Relaxed structures: P63/mmc Ti3Al(0001) on P63/mmc Ho(0001)

3 cells of Ti3Al(0001) on 7 of Ho(0001), with [1-100] along [5-4-10]; the film is strained by −4.3% and −4.3% in the plane and +2.3% along its normal. The learned potential PET-MAD placed the film on the substrate, for up to three pairs of terminations. DFT then relaxed up to 6 Å on each side of the interface, with the rest of the substrate held and the rest of the film rigid, and the same atoms of each slab alone.

The interface (15 Al, 35 Ho and 45 Ti atoms), relaxed in r2SCAN+rVV10:
95
Lattice="-1.7974 9.3393 0 -7.1894 -6.2262 0 0 0 38.4" pbc="T T F"
Ho -7.189 -2.088 7.386
Ho -3.594 -2.088 7.386
Ho -5.392 1.025 7.386
Ho -1.797 1.025 7.386
Ho -7.189 4.138 7.386
Ho -3.594 4.138 7.386
Ho -1.797 7.251 7.386
Ho -7.189 -4.154 10.143
Ho -5.391 -1.041 10.143
Ho -1.797 -1.041 10.143
Ho -7.189 2.073 10.143
Ho -3.594 2.073 10.143
Ho -5.391 5.186 10.143
Ho -1.797 5.186 10.143
Ho -7.189 -2.075 13.016
Ho -3.595 -2.075 13.016
Ho -5.392 1.038 13.016
Ho -1.797 1.038 13.016
Ho -7.189 4.151 13.016
Ho -3.595 4.151 13.016
Ho -1.797 7.264 13.016
Ho -7.197 -4.145 15.809
Ho -5.405 -1.035 15.794
Ho -1.802 -1.038 15.785
Ho -7.188 2.087 15.795
Ho -3.596 2.065 15.792
Ho -5.402 5.181 15.782
Ho -1.8 5.195 15.785
Ho -7.21 -2.109 18.588
Ho -3.618 -2.08 18.621
Ho -5.393 1.021 18.635
Ho -1.756 1.009 18.584
Ho -3.595 4.093 18.619
Ho -7.2 4.173 18.597
Ho -1.774 7.27 18.626
Al -7.205 -4.206 21.148
Al -3.613 6.171 21.153
Ti -4.499 -3.645 21.328
Ti -0.887 -0.601 21.325
Ti -1.856 4.083 21.326
Ti -6.197 -1.615 21.384
Ti -3.592 -1.041 21.42
Ti -8.078 0.409 21.412
Ti -2.772 1.592 21.37
Ti -7.254 2.954 21.368
Ti -4.567 3.569 21.41
Al -5.412 0.978 21.495
Ti -5.747 -4.719 23.632
Ti -7.498 -2.689 23.63
Ti -2.095 -1.649 23.646
Ti -1.196 1.008 23.63
Ti -4.795 5.168 23.648
Al -4.802 -2.132 23.704
Ti -6.588 -0.066 23.722
Ti -3.917 0.485 23.727
Al -8.411 2.009 23.697
Ti -5.731 2.522 23.725
Al -3.022 3.063 23.698
Ti -2.159 5.648 23.651
Al -7.207 -4.209 26.047
Ti -4.514 -3.663 26.047
Ti -6.285 -1.629 26.048
Ti -3.636 -1.11 26.047
Ti -0.892 -0.591 26.048
Ti -8.108 0.488 26.047
Al -5.41 0.98 26.047
Ti -2.716 1.526 26.047
Ti -7.231 3.041 26.047
Ti -4.487 3.56 26.048
Ti -1.839 4.079 26.047
Al -3.613 6.168 26.047
Ti -5.731 -4.722 28.426
Ti -7.505 -2.676 28.427
Al -4.812 -2.136 28.389
Ti -2.114 -1.639 28.427
Ti -6.593 -0.046 28.425
Ti -3.934 0.466 28.426
Ti -1.201 0.992 28.425
Al -8.407 2.015 28.389
Ti -5.708 2.512 28.427
Al -3.015 3.053 28.389
Ti -4.795 5.142 28.425
Ti -2.137 5.655 28.426
Ti -4.524 -3.626 30.725
Ti -6.24 -1.64 30.725
Ti -3.662 -1.142 30.725
Ti -0.848 -0.603 30.725
Ti -8.118 0.525 30.725
Ti -2.726 1.563 30.725
Ti -7.257 3.009 30.725
Ti -4.443 3.548 30.725
Ti -1.865 4.047 30.725
Al -7.206 -4.21 30.833
Al -5.409 0.978 30.833
Al -3.611 6.167 30.833

The strained slab of P63/mmc Ti3Al(0001) alone (15 Al and 45 Ti atoms), relaxed in r2SCAN+rVV10:
60
Lattice="-1.7974 9.3393 0 -7.1894 -6.2262 0 0 0 23.04" pbc="T T F"
Al -7.208 -4.219 6.721
Al -5.41 0.969 6.722
Al -3.613 6.158 6.722
Ti -6.281 -1.634 6.832
Ti -0.888 -0.597 6.831
Ti -4.486 3.555 6.833
Ti -4.517 -3.649 6.869
Ti -3.649 -1.144 6.875
Ti -8.111 0.5 6.871
Ti -2.719 1.539 6.87
Ti -7.246 3.006 6.873
Ti -1.855 4.043 6.872
Ti -5.751 -4.725 9.145
Ti -7.516 -2.691 9.13
Ti -2.123 -1.654 9.131
Ti -6.597 -0.044 9.13
Ti -3.954 0.464 9.146
Ti -1.205 0.993 9.129
Ti -5.719 2.497 9.131
Ti -4.801 5.145 9.129
Ti -2.157 5.652 9.145
Al -4.827 -2.14 9.171
Al -8.422 2.011 9.171
Al -3.03 3.048 9.171
Al -7.218 -4.217 11.517
Ti -4.525 -3.67 11.518
Ti -6.296 -1.637 11.518
Ti -3.648 -1.118 11.518
Ti -0.904 -0.599 11.518
Ti -8.12 0.48 11.518
Al -5.421 0.972 11.517
Ti -2.728 1.518 11.518
Ti -7.242 3.033 11.518
Ti -4.498 3.552 11.518
Ti -1.85 4.071 11.518
Al -3.624 6.16 11.517
Ti -5.742 -4.73 13.896
Ti -7.517 -2.684 13.897
Al -4.823 -2.144 13.859
Ti -2.125 -1.646 13.897
Ti -6.604 -0.054 13.896
Ti -3.945 0.458 13.896
Ti -1.212 0.984 13.896
Al -8.418 2.007 13.859
Ti -5.719 2.504 13.897
Al -3.026 3.045 13.859
Ti -4.806 5.135 13.896
Ti -2.148 5.647 13.896
Ti -4.535 -3.634 16.195
Ti -6.251 -1.648 16.195
Ti -3.674 -1.149 16.195
Ti -0.859 -0.611 16.195
Ti -8.13 0.517 16.195
Ti -2.737 1.555 16.195
Ti -7.268 3.001 16.195
Ti -4.454 3.54 16.195
Ti -1.876 4.039 16.195
Al -7.217 -4.218 16.303
Al -5.42 0.97 16.303
Al -3.622 6.159 16.303
